Relaxed point defects in TiGePt (F-43m)

Each is one defect in a periodic cell, named by the atoms that it adds and removes. Nearby atoms may have rearranged, and its site needn't be the most stable one. Unless it was free, the lattice is the bulk crystal's, which may come from another functional.

One interstitial He atom (Ge16HePt16Ti16), relaxed in r2SCAN with the lattice free:
49
Lattice="-5.9539 5.9539 5.9539 -5.9539 -5.9539 5.9539 5.9539 -5.9539 5.9539" pbc="T T T"
Ti -2.971 -2.964 5.937
Ge 0.002 -2.97 5.93
Ge -2.978 0.01 5.93
Pt -4.464 -4.456 7.427
Pt 1.49 -4.456 7.421
Pt -1.493 -1.485 7.415
Pt -4.464 1.497 7.421
Ge -5.95 -5.943 8.91
Ti -2.974 -5.946 8.912
Ge 0.003 -5.944 8.912
Ti 2.979 -5.942 8.908
Ti -5.954 -2.967 8.912
Ge -2.978 -2.97 8.91
Ti 0 -2.971 8.908
Ge -5.952 0.011 8.912
Ti -2.978 0.008 8.908
Ge -0.02 -0.012 8.888
Ti -5.95 2.987 8.908
Pt -4.464 -7.433 10.398
Pt 1.49 -7.428 10.398
Pt -7.441 -4.456 10.398
Pt -1.487 -4.456 10.398
Pt -4.464 -1.48 10.398
Pt -7.435 1.497 10.398
Ti -2.978 -8.921 11.888
Ge -0.02 -8.901 11.908
Ti -5.954 -5.946 11.884
Ge -2.978 -5.943 11.886
Ti 0 -5.942 11.888
Ti -8.928 -2.971 11.888
Ge -5.95 -2.97 11.886
Ti -2.974 -2.967 11.884
Ge 0.003 -2.969 11.884
Ge -8.908 -0.012 11.908
Ti -5.95 0.008 11.888
Ge -2.976 0.011 11.884
Pt -1.493 -7.428 13.381
Pt -4.464 -4.456 13.369
Pt -7.435 -1.485 13.381
Pt -1.481 -1.474 13.369
Ge -2.954 -2.947 14.842
Ge -2.978 -8.922 14.866
Ti -2.971 -5.949 14.859
Ge -8.93 -2.97 14.866
Ti -5.957 -2.964 14.859
Pt -4.464 -7.439 16.352
Pt -7.447 -4.456 16.352
He -4.464 -4.456 16.352
Ti -5.957 -5.949 17.845
